Relaxed structures from a DFT study of Ti on Nb's site at the coherent twin boundary on (112) in Nb (Im-3m)

They can include metastable forms and reference structures, such as a clean host or a free molecule. Learned potentials proposed many of the starting structures, and made any amorphous part.

A guest at one site (Nb155Ti), relaxed in r2SCAN with the slip held:
156
Lattice="0 -9.3442 0 8.5832 4.6721 0 0 0 35.1298" pbc="T T T"
Nb 0.495 -7.008 0.659
Nb 3.355 -7.008 0.663
Nb 0.499 -2.336 0.66
Nb 3.36 -2.336 0.66
Nb 6.219 -2.336 0.659
Nb 6.219 2.336 0.66
Nb 2.41 -4.673 2.006
Nb 5.271 -4.673 2.006
Nb 8.133 -4.672 2.006
Nb 2.41 0.001 2.006
Nb 5.271 0.001 2.006
Nb 8.133 0 2.006
Nb 1.449 -7.008 3.367
Nb 1.457 -2.336 3.358
Nb 4.321 -2.336 3.356
Nb 7.174 -2.336 3.353
Nb 4.316 2.336 3.364
Nb 7.176 2.336 3.361
Nb 0.497 -4.674 4.715
Nb 3.356 -4.676 4.714
Nb 6.221 -4.67 4.715
Nb 0.497 0.002 4.715
Nb 3.356 0.004 4.714
Nb 6.221 -0.002 4.715
Nb 2.392 -2.336 6.044
Nb 2.378 -7.008 6.086
Nb 5.244 -2.336 6.055
Nb 8.1 -2.336 6.066
Nb 5.25 2.336 6.063
Nb 8.113 2.336 6.051
Nb 1.449 -4.678 7.379
Nb 4.308 -4.671 7.38
Nb 7.175 -4.659 7.39
Nb 1.449 0.006 7.379
Nb 4.308 -0.001 7.38
Nb 7.175 -0.013 7.39
Ti 0.599 -7.008 8.749
Nb 3.474 -7.008 8.763
Nb 0.602 -2.336 8.75
Nb 3.437 -2.336 8.756
Nb 6.302 -2.336 8.763
Nb 6.343 2.336 8.758
Nb 2.032 -4.697 10.096
Nb 4.895 -4.671 10.122
Nb 7.756 -4.649 10.118
Nb 2.032 0.025 10.096
Nb 4.895 -0.001 10.122
Nb 7.756 -0.023 10.118
Nb 0.009 -7.008 11.484
Nb 2.886 -7.008 11.5
Nb 0.022 -2.336 11.495
Nb 2.87 -2.336 11.498
Nb 5.724 -2.336 11.498
Nb 5.746 2.336 11.495
Nb 0.954 -4.681 12.816
Nb 3.815 -4.675 12.823
Nb 6.679 -4.669 12.823
Nb 0.954 0.008 12.816
Nb 3.815 0.003 12.823
Nb 6.679 -0.003 12.823
Nb 1.927 -7.008 14.164
Nb 1.925 -2.336 14.164
Nb 4.784 -2.336 14.165
Nb 7.644 -2.336 14.173
Nb 4.796 2.336 14.166
Nb 7.655 2.336 14.167
Nb 0.024 -4.674 15.517
Nb 2.885 -4.673 15.517
Nb 5.746 -4.67 15.524
Nb 0.024 0.002 15.517
Nb 2.885 0.001 15.517
Nb 5.746 -0.002 15.524
Nb 0.982 -7.008 16.874
Nb 3.843 -7.008 16.872
Nb 0.98 -2.336 16.872
Nb 3.84 -2.336 16.871
Nb 6.702 -2.336 16.875
Nb 6.702 2.336 16.872
Nb 1.929 -4.672 18.218
Nb 4.788 -4.672 18.221
Nb 7.65 -4.673 18.219
Nb 1.929 0 18.218
Nb 4.788 0 18.221
Nb 7.65 0 18.219
Nb 0.015 -7.008 19.566
Nb 2.874 -7.008 19.564
Nb 0.013 -2.336 19.565
Nb 2.875 -2.336 19.564
Nb 5.737 -2.336 19.566
Nb 5.736 2.336 19.567
Nb 0.97 -4.672 20.919
Nb 3.831 -4.672 20.92
Nb 6.692 -4.672 20.92
Nb 0.97 0 20.919
Nb 3.831 0 20.92
Nb 6.692 0 20.92
Nb 1.927 -7.008 22.274
Nb 1.927 -2.336 22.273
Nb 4.788 -2.336 22.273
Nb 7.65 -2.336 22.274
Nb 4.788 2.336 22.274
Nb 7.649 2.336 22.274
Nb 0.04 -4.672 23.617
Nb 2.901 -4.672 23.617
Nb 5.763 -4.672 23.617
Nb 0.04 0 23.617
Nb 2.901 0 23.617
Nb 5.763 0 23.617
Nb 0.985 -7.008 24.941
Nb 3.845 -7.008 24.941
Nb 0.984 -2.336 24.941
Nb 3.845 -2.336 24.942
Nb 6.706 -2.336 24.942
Nb 6.707 2.336 24.942
Nb 1.827 -4.672 26.323
Nb 4.688 -4.672 26.323
Nb 7.549 -4.672 26.323
Nb 1.827 0 26.323
Nb 4.688 0 26.323
Nb 7.549 0 26.323
Nb 0.397 -7.008 27.687
Nb 3.258 -7.008 27.686
Nb 0.397 -2.336 27.687
Nb 3.257 -2.336 27.687
Nb 6.119 -2.336 27.687
Nb 6.119 2.336 27.687
Nb 2.415 -4.672 29.068
Nb 5.276 -4.672 29.068
Nb 8.137 -4.672 29.068
Nb 2.415 0 29.068
Nb 5.276 0 29.068
Nb 8.137 0 29.068
Nb 1.471 -7.008 30.391
Nb 1.472 -2.336 30.392
Nb 4.332 -2.336 30.392
Nb 7.193 -2.336 30.392
Nb 4.333 2.336 30.392
Nb 7.194 2.336 30.392
Nb 0.497 -4.672 31.736
Nb 3.358 -4.672 31.736
Nb 6.219 -4.673 31.736
Nb 0.497 0 31.736
Nb 3.358 0 31.736
Nb 6.219 0.001 31.736
Nb 2.4 -7.008 33.089
Nb 2.402 -2.336 33.09
Nb 5.262 -2.336 33.09
Nb 8.122 -2.336 33.09
Nb 5.262 2.336 33.09
Nb 8.124 2.336 33.091
Nb 1.445 -4.673 34.444
Nb 4.306 -4.674 34.444
Nb 7.168 -4.673 34.443
Nb 1.445 0.001 34.444
Nb 4.306 0.002 34.444
Nb 7.168 0.001 34.443

A guest at one site (Nb155Ti), relaxed in r2SCAN with the slip held:
156
Lattice="0 -9.3442 0 8.5832 4.6721 0 0 0 35.1298" pbc="T T T"
Nb 0.496 -7.007 0.659
Nb 3.357 -7.01 0.658
Nb 0.496 -2.337 0.659
Nb 3.357 -2.335 0.658
Nb 6.215 -2.333 0.662
Nb 6.215 2.333 0.662
Nb 2.413 -4.672 2.001
Nb 5.275 -4.672 1.999
Nb 8.132 -4.672 1.998
Nb 2.414 0 2.017
Nb 5.276 0 2.017
Nb 8.131 0 2.009
Nb 1.457 -7.01 3.359
Nb 1.457 -2.335 3.359
Nb 4.315 -2.337 3.36
Nb 7.186 -2.336 3.368
Nb 4.315 2.337 3.36
Nb 7.186 2.336 3.368
Nb 0.506 -4.672 4.719
Nb 3.368 -4.672 4.705
Nb 6.227 -4.672 4.71
Nb 0.496 0 4.687
Nb 3.345 0 4.75
Nb 6.23 0 4.72
Nb 2.391 -6.996 6.049
Nb 2.391 -2.348 6.049
Nb 8.138 -2.366 6.076
Nb 5.259 -2.341 6.053
Nb 5.259 2.341 6.053
Nb 8.138 2.366 6.076
Nb 1.442 -4.672 7.379
Nb 4.302 -4.672 7.38
Nb 7.159 -4.672 7.386
Ti 1.464 0 7.351
Nb 4.326 0 7.366
Nb 7.176 0 7.38
Nb 3.442 -7.023 8.742
Nb 3.442 -2.321 8.742
Nb 0.601 -7.01 8.772
Nb 0.601 -2.335 8.772
Nb 6.309 -2.341 8.754
Nb 6.309 2.341 8.754
Nb 2.029 -4.672 10.115
Nb 4.887 -4.672 10.115
Nb 7.739 -4.672 10.128
Nb 1.997 0 10.126
Nb 4.868 0 10.112
Nb 7.737 0 10.117
Nb 0.005 -7.004 11.495
Nb 2.862 -7.017 11.494
Nb 0.005 -2.34 11.495
Nb 2.862 -2.327 11.494
Nb 5.723 -2.333 11.5
Nb 5.723 2.333 11.5
Nb 0.955 -4.672 12.822
Nb 3.811 -4.672 12.823
Nb 6.666 -4.672 12.83
Nb 0.946 0 12.823
Nb 3.812 0 12.825
Nb 6.675 0 12.819
Nb 1.927 -7.009 14.167
Nb 1.927 -2.335 14.167
Nb 4.786 -2.334 14.166
Nb 7.649 -2.335 14.166
Nb 4.786 2.334 14.166
Nb 7.649 2.335 14.166
Nb 0.025 -4.672 15.519
Nb 2.886 -4.672 15.519
Nb 5.746 -4.672 15.518
Nb 0.025 0 15.52
Nb 2.889 0 15.52
Nb 5.749 0 15.518
Nb 0.984 -7.009 16.873
Nb 3.846 -7.009 16.874
Nb 0.984 -2.335 16.873
Nb 3.846 -2.335 16.874
Nb 6.707 -2.336 16.874
Nb 6.707 2.336 16.874
Nb 1.931 -4.672 18.219
Nb 4.793 -4.672 18.219
Nb 7.654 -4.672 18.22
Nb 1.932 0 18.219
Nb 4.794 0 18.22
Nb 7.654 0 18.219
Nb 0.02 -7.008 19.565
Nb 2.88 -7.008 19.565
Nb 0.02 -2.336 19.565
Nb 2.88 -2.336 19.565
Nb 5.741 -2.336 19.565
Nb 5.741 2.336 19.565
Nb 0.975 -4.672 20.919
Nb 3.836 -4.672 20.919
Nb 6.698 -4.672 20.919
Nb 0.977 0 20.92
Nb 3.837 0 20.919
Nb 6.698 0 20.92
Nb 1.932 -7.008 22.273
Nb 1.932 -2.336 22.273
Nb 4.793 -2.336 22.273
Nb 7.654 -2.336 22.273
Nb 4.793 2.336 22.273
Nb 7.654 2.336 22.273
Nb 0.046 -4.672 23.617
Nb 2.907 -4.672 23.617
Nb 5.768 -4.672 23.617
Nb 0.046 0 23.617
Nb 2.907 0 23.617
Nb 5.768 0 23.618
Nb 0.988 -7.008 24.942
Nb 3.85 -7.008 24.941
Nb 0.988 -2.336 24.942
Nb 3.85 -2.336 24.941
Nb 6.711 -2.336 24.942
Nb 6.711 2.336 24.942
Nb 1.83 -4.672 26.322
Nb 4.691 -4.672 26.323
Nb 7.552 -4.672 26.322
Nb 1.83 0 26.323
Nb 4.692 0 26.322
Nb 7.552 0 26.322
Nb 0.395 -7.008 27.686
Nb 3.256 -7.008 27.686
Nb 0.395 -2.336 27.686
Nb 3.256 -2.336 27.686
Nb 6.118 -2.336 27.687
Nb 6.118 2.336 27.687
Nb 2.414 -4.672 29.068
Nb 5.273 -4.672 29.069
Nb 8.134 -4.672 29.068
Nb 2.413 0 29.067
Nb 5.273 0 29.068
Nb 8.136 0 29.068
Nb 1.469 -7.008 30.391
Nb 1.469 -2.336 30.391
Nb 4.329 -2.336 30.392
Nb 7.19 -2.335 30.392
Nb 4.329 2.336 30.392
Nb 7.19 2.335 30.392
Nb 0.494 -4.672 31.737
Nb 3.355 -4.672 31.736
Nb 6.216 -4.672 31.735
Nb 0.493 0 31.736
Nb 3.353 0 31.734
Nb 6.214 0 31.736
Nb 2.398 -7.009 33.089
Nb 2.398 -2.335 33.089
Nb 5.259 -2.335 33.091
Nb 8.12 -2.335 33.09
Nb 5.259 2.335 33.091
Nb 8.12 2.335 33.09
Nb 1.441 -4.672 34.442
Nb 4.306 -4.672 34.443
Nb 7.165 -4.672 34.444
Nb 1.441 0 34.442
Nb 4.3 0 34.449
Nb 7.162 0 34.442

A guest at one site (Nb155Ti), relaxed in r2SCAN with the slip held:
156
Lattice="0 -9.3442 0 8.5832 4.6721 0 0 0 35.1298" pbc="T T T"
Nb 0.496 -7.008 0.65
Nb 3.361 -7.008 0.668
Nb 0.498 -2.336 0.662
Nb 3.36 -2.336 0.657
Nb 6.223 -2.336 0.655
Nb 6.225 2.336 0.668
Nb 2.412 -4.675 2.003
Nb 5.271 -4.673 2.01
Nb 8.143 -4.671 2.014
Nb 2.412 0.002 2.003
Nb 5.271 0.001 2.01
Nb 8.143 -0.001 2.014
Nb 4.322 -2.336 3.348
Nb 1.451 -7.008 3.351
Nb 1.462 -2.336 3.363
Nb 7.18 -2.336 3.357
Nb 4.299 2.336 3.391
Nb 7.177 2.336 3.368
Nb 0.524 -4.702 4.729
Nb 3.361 -4.669 4.705
Nb 6.229 -4.672 4.713
Nb 0.524 0.03 4.729
Nb 3.361 -0.003 4.705
Nb 6.229 0 4.713
Nb 5.226 -2.336 6.048
Nb 8.123 2.336 6.049
Ti 2.39 -7.008 6.071
Nb 2.384 -2.336 6.053
Nb 8.098 -2.336 6.057
Nb 5.252 2.336 6.053
Nb 1.435 -4.669 7.383
Nb 4.273 -4.702 7.361
Nb 7.152 -4.669 7.371
Nb 1.435 -0.003 7.383
Nb 4.273 0.03 7.361
Nb 7.152 -0.003 7.371
Nb 0.604 -7.008 8.72
Nb 3.455 -2.336 8.749
Nb 6.308 -2.336 8.745
Nb 3.484 -7.008 8.776
Nb 0.587 -2.336 8.762
Nb 6.325 2.336 8.758
Nb 2.025 -4.671 10.116
Nb 4.889 -4.668 10.117
Nb 7.751 -4.663 10.113
Nb 2.025 -0.001 10.116
Nb 4.889 -0.004 10.117
Nb 7.751 -0.009 10.113
Nb 0.01 -7.008 11.497
Nb 2.874 -7.008 11.503
Nb 0.007 -2.336 11.502
Nb 2.869 -2.336 11.495
Nb 5.735 -2.336 11.494
Nb 5.731 2.336 11.5
Nb 0.952 -4.674 12.821
Nb 3.816 -4.671 12.822
Nb 6.678 -4.669 12.822
Nb 0.952 0.002 12.821
Nb 3.816 -0.001 12.822
Nb 6.678 -0.003 12.822
Nb 1.929 -7.008 14.166
Nb 1.928 -2.336 14.165
Nb 4.789 -2.336 14.164
Nb 7.649 -2.336 14.166
Nb 4.793 2.336 14.167
Nb 7.651 2.336 14.166
Nb 0.025 -4.673 15.52
Nb 2.886 -4.672 15.519
Nb 5.747 -4.671 15.521
Nb 0.025 0.001 15.52
Nb 2.886 0 15.519
Nb 5.747 -0.001 15.521
Nb 0.982 -7.008 16.874
Nb 3.843 -7.008 16.873
Nb 0.981 -2.336 16.874
Nb 3.842 -2.336 16.873
Nb 6.703 -2.336 16.874
Nb 6.704 2.336 16.873
Nb 1.929 -4.672 18.22
Nb 4.79 -4.672 18.22
Nb 7.651 -4.672 18.22
Nb 1.929 0 18.22
Nb 4.79 0 18.22
Nb 7.651 0 18.22
Nb 0.015 -7.008 19.567
Nb 2.876 -7.008 19.566
Nb 0.015 -2.336 19.566
Nb 2.876 -2.336 19.566
Nb 5.737 -2.336 19.567
Nb 5.737 2.336 19.566
Nb 0.972 -4.672 20.92
Nb 3.833 -4.672 20.92
Nb 6.694 -4.672 20.92
Nb 0.972 0 20.92
Nb 3.833 0 20.92
Nb 6.694 0 20.92
Nb 1.928 -7.008 22.274
Nb 1.928 -2.336 22.274
Nb 4.79 -2.336 22.274
Nb 7.651 -2.336 22.274
Nb 4.789 2.336 22.274
Nb 7.65 2.336 22.274
Nb 0.042 -4.672 23.618
Nb 2.903 -4.672 23.618
Nb 5.764 -4.672 23.618
Nb 0.042 0 23.618
Nb 2.903 0 23.618
Nb 5.764 0 23.618
Nb 0.985 -7.008 24.942
Nb 3.846 -7.008 24.942
Nb 0.986 -2.336 24.942
Nb 3.847 -2.336 24.942
Nb 6.707 -2.336 24.942
Nb 6.708 2.336 24.942
Nb 1.829 -4.672 26.323
Nb 4.69 -4.672 26.323
Nb 7.551 -4.672 26.324
Nb 1.829 0 26.323
Nb 4.69 0 26.323
Nb 7.551 0 26.324
Nb 0.398 -7.008 27.688
Nb 3.258 -7.008 27.685
Nb 0.399 -2.336 27.687
Nb 3.26 -2.336 27.687
Nb 6.12 -2.336 27.687
Nb 6.12 2.336 27.688
Nb 2.416 -4.672 29.068
Nb 5.277 -4.672 29.069
Nb 8.138 -4.673 29.069
Nb 2.416 0 29.068
Nb 5.277 0 29.069
Nb 8.138 0.001 29.069
Nb 1.471 -7.008 30.392
Nb 1.472 -2.336 30.393
Nb 4.334 -2.336 30.393
Nb 7.195 -2.336 30.392
Nb 4.332 2.336 30.391
Nb 7.193 2.336 30.394
Nb 0.498 -4.671 31.737
Nb 3.359 -4.673 31.736
Nb 6.22 -4.673 31.737
Nb 0.498 -0.001 31.737
Nb 3.359 0 31.736
Nb 6.22 0.001 31.737
Nb 2.401 -7.008 33.089
Nb 2.402 -2.336 33.089
Nb 5.266 -2.336 33.09
Nb 8.124 -2.336 33.092
Nb 5.262 2.336 33.094
Nb 8.122 2.336 33.089
Nb 1.446 -4.671 34.443
Nb 4.306 -4.674 34.443
Nb 7.166 -4.673 34.447
Nb 1.446 -0.001 34.443
Nb 4.306 0.002 34.443
Nb 7.166 0.001 34.447

A guest at one site (Nb155Ti), relaxed in r2SCAN with the slip held:
156
Lattice="0 -9.3442 0 8.5832 4.6721 0 0 0 35.1298" pbc="T T T"
Nb 0.524 -7.039 0.676
Nb 3.362 -7.002 0.651
Nb 0.524 -2.305 0.676
Nb 3.362 -2.342 0.651
Nb 6.231 -2.334 0.661
Nb 6.231 2.334 0.661
Nb 2.413 -4.672 2.002
Nb 5.259 -4.672 2.001
Nb 8.122 -4.672 2.003
Ti 2.417 0 2.008
Nb 5.288 0 2.003
Nb 8.149 0 2.005
Nb 4.288 -2.305 3.339
Nb 4.288 2.305 3.339
Nb 1.449 -7.001 3.361
Nb 1.449 -2.344 3.361
Nb 7.165 -2.339 3.354
Nb 7.165 2.339 3.354
Nb 0.492 -4.672 4.714
Nb 3.351 -4.672 4.699
Nb 6.214 -4.672 4.702
Nb 0.509 0 4.677
Nb 3.354 0 4.722
Nb 6.216 0 4.709
Nb 5.237 -2.336 6.044
Nb 8.107 -2.336 6.047
Nb 5.237 2.336 6.044
Nb 8.107 2.336 6.047
Nb 2.381 -7.01 6.052
Nb 2.381 -2.334 6.052
Nb 1.437 -4.672 7.377
Nb 4.3 -4.672 7.372
Nb 7.156 -4.672 7.368
Nb 1.435 0 7.37
Nb 4.298 0 7.378
Nb 7.157 0 7.378
Nb 0.596 -7.009 8.757
Nb 3.457 -7.007 8.755
Nb 0.596 -2.336 8.757
Nb 3.457 -2.337 8.755
Nb 6.32 -2.337 8.752
Nb 6.32 2.337 8.752
Nb 2.026 -4.672 10.119
Nb 4.889 -4.672 10.117
Nb 7.751 -4.672 10.116
Nb 2.027 0 10.121
Nb 4.887 0 10.116
Nb 7.749 0 10.119
Nb 0.009 -7.009 11.5
Nb 2.871 -7.008 11.499
Nb 0.009 -2.335 11.5
Nb 2.871 -2.336 11.499
Nb 5.731 -2.336 11.498
Nb 5.731 2.336 11.498
Nb 0.953 -4.672 12.823
Nb 3.815 -4.672 12.822
Nb 6.675 -4.672 12.822
Nb 0.953 0 12.824
Nb 3.815 0 12.823
Nb 6.675 0 12.823
Nb 1.929 -7.008 14.168
Nb 1.929 -2.336 14.168
Nb 4.789 -2.336 14.167
Nb 7.65 -2.336 14.167
Nb 4.789 2.336 14.167
Nb 7.65 2.336 14.167
Nb 0.025 -4.672 15.521
Nb 2.886 -4.672 15.521
Nb 5.746 -4.672 15.521
Nb 0.024 0 15.521
Nb 2.886 0 15.521
Nb 5.747 0 15.52
Nb 0.981 -7.008 16.875
Nb 3.842 -7.008 16.875
Nb 0.981 -2.336 16.875
Nb 3.842 -2.336 16.875
Nb 6.703 -2.336 16.875
Nb 6.703 2.336 16.875
Nb 1.929 -4.672 18.221
Nb 4.79 -4.672 18.221
Nb 7.65 -4.672 18.221
Nb 1.928 0 18.221
Nb 4.79 0 18.221
Nb 7.651 0 18.221
Nb 0.015 -7.008 19.567
Nb 2.876 -7.008 19.567
Nb 0.015 -2.336 19.567
Nb 2.876 -2.336 19.567
Nb 5.737 -2.336 19.567
Nb 5.737 2.336 19.567
Nb 0.972 -4.672 20.921
Nb 3.833 -4.672 20.921
Nb 6.694 -4.672 20.921
Nb 0.972 0 20.921
Nb 3.833 0 20.921
Nb 6.694 0 20.921
Nb 1.929 -7.008 22.275
Nb 1.929 -2.336 22.275
Nb 4.79 -2.336 22.275
Nb 7.651 -2.336 22.275
Nb 4.79 2.336 22.275
Nb 7.651 2.336 22.275
Nb 0.043 -4.672 23.619
Nb 2.904 -4.672 23.619
Nb 5.765 -4.672 23.619
Nb 0.042 0 23.619
Nb 2.903 0 23.618
Nb 5.765 0 23.619
Nb 0.986 -7.008 24.943
Nb 3.847 -7.009 24.943
Nb 0.986 -2.337 24.943
Nb 3.847 -2.336 24.943
Nb 6.709 -2.336 24.944
Nb 6.709 2.336 24.944
Nb 1.83 -4.672 26.325
Nb 4.691 -4.672 26.325
Nb 7.553 -4.672 26.325
Nb 1.829 0 26.323
Nb 4.69 0 26.324
Nb 7.551 0 26.324
Nb 0.4 -7.007 27.688
Nb 3.262 -7.008 27.688
Nb 0.4 -2.337 27.688
Nb 3.262 -2.336 27.688
Nb 6.121 -2.335 27.689
Nb 6.121 2.335 27.689
Nb 2.418 -4.672 29.068
Nb 5.281 -4.672 29.069
Nb 8.139 -4.672 29.07
Nb 2.417 0 29.067
Nb 5.278 0 29.073
Nb 8.139 0 29.069
Nb 1.474 -7.007 30.392
Nb 1.474 -2.337 30.392
Nb 4.336 -2.334 30.393
Nb 7.195 -2.335 30.396
Nb 4.336 2.334 30.393
Nb 7.195 2.335 30.396
Nb 0.5 -4.672 31.739
Nb 3.362 -4.672 31.735
Nb 6.224 -4.672 31.734
Nb 0.497 0 31.726
Nb 3.363 0 31.744
Nb 6.226 0 31.743
Nb 2.405 -7.011 33.087
Nb 2.405 -2.334 33.087
Nb 5.263 -2.336 33.096
Nb 8.134 -2.338 33.099
Nb 5.263 2.336 33.096
Nb 8.134 2.338 33.099
Nb 4.312 -4.672 34.436
Nb 7.17 -4.672 34.442
Nb 1.447 0 34.431
Nb 7.17 0 34.45
Nb 1.453 -4.672 34.451
Nb 4.292 0 34.479

A guest at one site (Nb155Ti), relaxed in r2SCAN with the slip held:
156
Lattice="0 -9.3442 0 8.5832 4.6721 0 0 0 35.1298" pbc="T T T"
Ti 0.498 -7.008 0.657
Nb 3.372 -7.008 0.659
Nb 0.498 -2.336 0.657
Nb 3.346 -2.336 0.657
Nb 6.207 -2.336 0.655
Nb 6.234 2.336 0.657
Nb 2.385 -4.703 1.985
Nb 5.261 -4.671 2
Nb 8.13 -4.681 2.006
Nb 2.385 0.031 1.985
Nb 5.261 -0.001 2
Nb 8.13 0.009 2.006
Nb 1.45 -2.336 3.347
Nb 4.315 -2.336 3.348
Nb 7.194 -2.336 3.318
Nb 1.454 -7.008 3.368
Nb 4.313 2.336 3.356
Nb 7.173 2.336 3.361
Nb 0.495 -4.674 4.709
Nb 3.351 -4.673 4.7
Nb 6.222 -4.672 4.702
Nb 0.495 0.002 4.709
Nb 3.351 0.001 4.7
Nb 6.222 0 4.702
Nb 2.384 -2.336 6.049
Nb 5.24 -2.336 6.043
Nb 8.101 -2.336 6.045
Nb 2.383 -7.008 6.057
Nb 5.241 2.336 6.051
Nb 8.105 2.336 6.054
Nb 1.439 -4.672 7.375
Nb 4.302 -4.672 7.371
Nb 7.16 -4.672 7.375
Nb 1.439 0 7.375
Nb 4.302 0 7.371
Nb 7.16 0 7.375
Nb 0.595 -7.008 8.756
Nb 3.456 -7.008 8.754
Nb 0.595 -2.336 8.757
Nb 3.458 -2.336 8.755
Nb 6.319 -2.336 8.75
Nb 6.316 2.336 8.755
Nb 2.026 -4.672 10.12
Nb 4.888 -4.671 10.118
Nb 7.748 -4.672 10.119
Nb 2.026 -0.001 10.12
Nb 4.888 -0.001 10.118
Nb 7.748 0 10.119
Nb 0.009 -7.008 11.5
Nb 2.869 -7.008 11.5
Nb 0.008 -2.336 11.501
Nb 2.87 -2.336 11.5
Nb 5.73 -2.336 11.499
Nb 5.73 2.336 11.5
Nb 0.952 -4.672 12.825
Nb 3.814 -4.672 12.824
Nb 6.674 -4.672 12.824
Nb 0.952 0 12.825
Nb 3.814 0 12.824
Nb 6.674 0 12.824
Nb 1.928 -7.008 14.169
Nb 1.928 -2.336 14.168
Nb 4.789 -2.336 14.168
Nb 7.649 -2.336 14.168
Nb 4.789 2.336 14.168
Nb 7.65 2.336 14.168
Nb 0.024 -4.672 15.522
Nb 2.885 -4.672 15.522
Nb 5.746 -4.672 15.522
Nb 0.024 0 15.522
Nb 2.885 0 15.522
Nb 5.746 0 15.522
Nb 0.981 -7.008 16.876
Nb 3.842 -7.008 16.876
Nb 0.981 -2.336 16.876
Nb 3.842 -2.336 16.876
Nb 6.703 -2.336 16.876
Nb 6.703 2.336 16.876
Nb 1.928 -4.672 18.222
Nb 4.79 -4.672 18.222
Nb 7.651 -4.672 18.222
Nb 1.928 0 18.222
Nb 4.79 0 18.222
Nb 7.651 0 18.222
Nb 0.015 -7.008 19.568
Nb 2.876 -7.008 19.568
Nb 0.015 -2.336 19.568
Nb 2.876 -2.336 19.568
Nb 5.737 -2.336 19.568
Nb 5.737 2.336 19.568
Nb 0.972 -4.672 20.922
Nb 3.833 -4.672 20.922
Nb 6.694 -4.672 20.922
Nb 0.972 0 20.922
Nb 3.833 0 20.922
Nb 6.694 0 20.922
Nb 1.93 -7.008 22.275
Nb 1.929 -2.336 22.276
Nb 4.791 -2.336 22.276
Nb 7.651 -2.336 22.275
Nb 4.791 2.336 22.276
Nb 7.651 2.336 22.275
Nb 0.043 -4.672 23.619
Nb 2.905 -4.672 23.619
Nb 5.765 -4.672 23.619
Nb 0.043 0 23.619
Nb 2.905 0 23.619
Nb 5.765 0 23.619
Nb 0.987 -7.008 24.944
Nb 3.849 -7.008 24.944
Nb 0.988 -2.336 24.943
Nb 3.849 -2.336 24.944
Nb 6.71 -2.336 24.944
Nb 6.709 2.336 24.944
Nb 1.831 -4.673 26.324
Nb 4.692 -4.673 26.326
Nb 7.553 -4.673 26.324
Nb 1.831 0 26.324
Nb 4.692 0.001 26.326
Nb 7.553 0.001 26.324
Nb 0.401 -7.008 27.687
Nb 3.26 -7.008 27.693
Nb 0.401 -2.336 27.687
Nb 3.264 -2.336 27.689
Nb 6.123 -2.336 27.689
Nb 6.121 2.336 27.688
Nb 2.419 -4.673 29.069
Nb 5.277 -4.672 29.073
Nb 8.14 -4.672 29.068
Nb 2.419 0 29.069
Nb 5.277 0 29.073
Nb 8.14 0 29.068
Nb 1.478 -7.008 30.398
Nb 1.474 -2.336 30.39
Nb 4.338 -2.336 30.392
Nb 7.196 -2.336 30.387
Nb 4.339 2.336 30.4
Nb 7.196 2.336 30.394
Nb 0.501 -4.674 31.734
Nb 3.357 -4.672 31.742
Nb 6.228 -4.671 31.744
Nb 0.501 0.002 31.734
Nb 3.357 0 31.742
Nb 6.228 -0.001 31.744
Nb 2.385 -7.008 33.125
Nb 2.407 -2.336 33.083
Nb 5.266 -2.336 33.088
Nb 8.125 -2.336 33.076
Nb 5.264 2.336 33.096
Nb 8.129 2.336 33.097
Nb 1.449 -4.663 34.437
Nb 4.318 -4.673 34.444
Nb 1.449 -0.009 34.437
Nb 4.318 0.001 34.444
Nb 7.194 -4.641 34.458
Nb 7.194 -0.031 34.458
